Relaxed structures from a DFT study of an adlayer of atomic Si on Si-terminated C49-TiSi2(021) (axes a < c < b)

They can include metastable forms and reference structures, such as a clean host or a free molecule. Learned potentials proposed many of the starting structures, and made any amorphous part.

A slab (Si85Ti30), relaxed in rev-vdW-DF2 with the first 50 atoms held:
115
Lattice="11.7086 0 0 -1.6479 11.592 0 0 0 25" pbc="T T F"
Si 1.822 2.099 6
Si 10.859 4.418 6
Si 8.188 6.736 6
Si 5.517 9.055 6
Si 2.845 11.373 6
Si 8.806 2.053 6.371
Si 6.135 4.371 6.371
Si 3.464 6.689 6.371
Si 0.793 9.008 6.371
Si 9.83 11.326 6.371
Ti 7.108 0.096 7.026
Ti 4.437 2.414 7.026
Ti 1.766 4.732 7.026
Ti -0.906 7.051 7.026
Ti 8.132 9.369 7.026
Ti 11.299 2.226 7.299
Ti 8.627 4.544 7.299
Ti 5.956 6.863 7.299
Ti 3.285 9.181 7.299
Ti 0.614 11.499 7.299
Si 9.6 0.269 7.954
Si 6.929 2.587 7.954
Si 4.258 4.906 7.954
Si 1.586 7.224 7.954
Si -1.085 9.543 7.954
Si 4.876 0.222 8.325
Si 2.205 2.541 8.325
Si -0.466 4.859 8.325
Si 8.571 7.177 8.325
Si 5.9 9.496 8.325
Si 0.732 0.844 9.162
Si 9.77 3.162 9.162
Si 7.098 5.481 9.162
Si 4.427 7.799 9.162
Si 1.756 10.117 9.162
Si 7.717 0.797 9.533
Si 5.045 3.115 9.533
Si 2.374 5.434 9.533
Si -0.297 7.752 9.533
Si 8.74 10.07 9.533
Ti 3.347 1.158 10.188
Ti 0.676 3.477 10.188
Ti 9.713 5.795 10.188
Ti 7.042 8.114 10.188
Ti 4.371 10.432 10.188
Ti 10.209 0.97 10.46
Ti 7.538 3.289 10.46
Ti 4.866 5.607 10.46
Ti 2.195 7.926 10.46
Ti -0.476 10.244 10.46
Si 5.838 1.342 11.143
Si 3.167 3.66 11.143
Si 0.496 5.978 11.143
Si 9.533 8.297 11.143
Si 6.862 10.615 11.143
Si 1.109 1.28 11.468
Si 10.147 3.598 11.468
Si 7.476 5.917 11.468
Si 4.804 8.235 11.468
Si 2.133 10.553 11.468
Si 8.68 1.907 12.316
Si 6.01 4.226 12.316
Si 3.338 6.544 12.316
Si 0.667 8.863 12.316
Si 9.704 11.181 12.316
Si 3.963 1.866 12.77
Si 1.292 4.185 12.769
Si 10.329 6.503 12.77
Si 7.658 8.821 12.769
Si 4.987 11.14 12.77
Ti 11.297 2.218 13.304
Ti 8.626 4.537 13.304
Ti 5.955 6.856 13.304
Ti 3.283 9.174 13.304
Ti 0.611 11.493 13.304
Ti 6.455 2.093 13.62
Ti 3.783 4.411 13.62
Ti 1.113 6.73 13.619
Ti 10.149 9.047 13.62
Ti 7.479 11.367 13.619
Si 4.737 0.065 14.339
Si 2.065 2.385 14.34
Si -0.606 4.702 14.339
Si 8.431 7.02 14.339
Si 5.76 9.34 14.339
Si 11.693 0.005 14.642
Si 9.021 2.323 14.642
Si 6.351 4.642 14.642
Si 3.678 6.96 14.642
Si 1.008 9.279 14.642
Si 2.695 0.031 15.89
Si 6.558 0.814 15.915
Si 0.026 2.349 15.892
Si 3.886 3.134 15.916
Si 9.061 4.667 15.891
Si 1.22 5.449 15.912
Si 6.391 6.987 15.89
Si 10.25 7.769 15.917
Si 3.719 9.304 15.892
Si 7.583 10.087 15.913
Si 8.885 0.786 16.455
Si 6.214 3.105 16.455
Si 3.547 5.425 16.458
Si 0.869 7.74 16.453
Si 9.91 10.06 16.456
Si 2.151 2.011 17.095
Si -0.519 4.332 17.09
Si 8.514 6.646 17.096
Si 5.846 8.968 17.093
Si 3.173 11.285 17.093
Si 11.116 0.637 17.517
Si 8.445 2.956 17.517
Si 5.78 5.276 17.517
Si 3.099 7.593 17.517
Si 0.435 9.911 17.515

A slab (Si85Ti30), relaxed in rev-vdW-DF2 with the first 50 atoms held:
115
Lattice="11.7086 0 0 -1.6479 11.592 0 0 0 25" pbc="T T F"
Si 1.822 2.099 6
Si 10.859 4.418 6
Si 8.188 6.736 6
Si 5.517 9.055 6
Si 2.845 11.373 6
Si 8.806 2.053 6.371
Si 6.135 4.371 6.371
Si 3.464 6.689 6.371
Si 0.793 9.008 6.371
Si 9.83 11.326 6.371
Ti 7.108 0.096 7.026
Ti 4.437 2.414 7.026
Ti 1.766 4.732 7.026
Ti -0.906 7.051 7.026
Ti 8.132 9.369 7.026
Ti 11.299 2.226 7.299
Ti 8.627 4.544 7.299
Ti 5.956 6.863 7.299
Ti 3.285 9.181 7.299
Ti 0.614 11.499 7.299
Si 9.6 0.269 7.954
Si 6.929 2.587 7.954
Si 4.258 4.906 7.954
Si 1.586 7.224 7.954
Si -1.085 9.543 7.954
Si 4.876 0.222 8.325
Si 2.205 2.541 8.325
Si -0.466 4.859 8.325
Si 8.571 7.177 8.325
Si 5.9 9.496 8.325
Si 0.732 0.844 9.162
Si 9.77 3.162 9.162
Si 7.098 5.481 9.162
Si 4.427 7.799 9.162
Si 1.756 10.117 9.162
Si 7.717 0.797 9.533
Si 5.045 3.115 9.533
Si 2.374 5.434 9.533
Si -0.297 7.752 9.533
Si 8.74 10.07 9.533
Ti 3.347 1.158 10.188
Ti 0.676 3.477 10.188
Ti 9.713 5.795 10.188
Ti 7.042 8.114 10.188
Ti 4.371 10.432 10.188
Ti 10.209 0.97 10.46
Ti 7.538 3.289 10.46
Ti 4.866 5.607 10.46
Ti 2.195 7.926 10.46
Ti -0.476 10.244 10.46
Si 5.842 1.343 11.127
Si 3.167 3.66 11.142
Si 0.508 5.967 11.14
Si 9.547 8.282 11.114
Si 6.871 10.627 11.137
Si 7.461 5.909 11.448
Si 1.109 1.281 11.472
Si 10.162 3.583 11.47
Si 4.766 8.232 11.467
Si 2.141 10.54 11.479
Si 5.996 4.211 12.293
Si 0.673 8.875 12.332
Si 9.71 11.172 12.327
Si 8.703 1.916 12.379
Si 3.341 6.563 12.405
Si 10.329 6.459 12.734
Si 7.636 8.823 12.732
Si 3.945 1.877 12.768
Si 1.285 4.185 12.774
Si 4.982 11.135 12.772
Ti 11.3 2.187 13.335
Ti 8.599 4.514 13.265
Ti 5.912 6.841 13.259
Ti 0.605 11.494 13.305
Ti 3.241 9.145 13.391
Ti 6.452 2.058 13.628
Ti 3.811 4.359 13.641
Ti 1.075 6.718 13.625
Ti 10.144 8.953 13.583
Ti 7.525 11.324 13.667
Si 8.371 6.964 14.13
Si 4.702 0.037 14.22
Si 5.772 9.339 14.208
Si 2.063 2.4 14.382
Si -0.594 4.674 14.374
Si 6.426 4.714 14.614
Si 0.054 0.008 14.672
Si 9.141 2.512 14.745
Si 0.986 9.346 14.706
Si 3.569 6.874 14.847
Si 7.814 0.9 15.698
Si 8.937 9.852 15.737
Si 8.899 4.951 15.829
Si 6.216 7.019 15.832
Si -0.386 7.719 15.752
Si 2.47 0.243 15.919
Si -0.243 2.426 15.953
Si 5.136 3.373 15.964
Si 2.875 4.047 16.142
Si 1.301 5.988 16.126
Si 3.367 9.333 16.109
Si 5.569 1.094 16.18
Si 9 7.522 16.357
Si 5.737 9.229 16.564
Si -0.651 4.688 16.945
Si 7.332 10.983 16.995
Si 4.151 5.925 17.116
Si -1.203 11.108 17.096
Si 1.784 2.221 17.243
Si 9.428 2.853 17.305
Si 6.515 5.03 17.273
Si 0.636 9.358 17.286
Si 2.491 7.572 17.543
Si 2.583 11.174 17.507
Si 10.485 0.806 18.298
